Relaxed structures from a DFT study of the 180° domain wall on (11-20) in wurtzite AlN

They can include metastable forms and reference structures, such as a clean host or a free molecule. Learned potentials proposed many of the starting structures, and made any amorphous part.

The unit cell (AlN), relaxed in r2SCAN+rVV10:
{"group": "P6_3mc", "cell": {"a": 3.011, "c": 5.051}, "sites": [["Al", "2b", "1/3", "2/3", 0.0633], ["N", "2b", "1/3", "2/3", 0.4367]]}

The unit cell (AlN), relaxed in LDA:
{"group": "P6_3mc", "cell": {"a": 2.996, "c": 5.028}, "sites": [["Al", "2b", "1/3", "2/3", 0.0634], ["N", "2b", "1/3", "2/3", 0.4366]]}

The unit cell (AlN), relaxed in HSE06:
{"group": "P6_3mc", "cell": {"a": 3.011, "c": 5.049}, "sites": [["Al", "2b", "1/3", "2/3", 0.0632], ["N", "2b", "1/3", "2/3", 0.4368]]}

The unit cell (AlN), relaxed in r2SCAN:
{"group": "P6_3mc", "cell": {"a": 3.014, "c": 5.056}, "sites": [["Al", "2b", "1/3", "2/3", 0.0632], ["N", "2b", "1/3", "2/3", 0.4368]]}

The unit cell (AlN), relaxed in PBEsol:
{"group": "P6_3mc", "cell": {"a": 3.02, "c": 5.067}, "sites": [["Al", "2b", "1/3", "2/3", 0.0634], ["N", "2b", "1/3", "2/3", 0.4366]]}
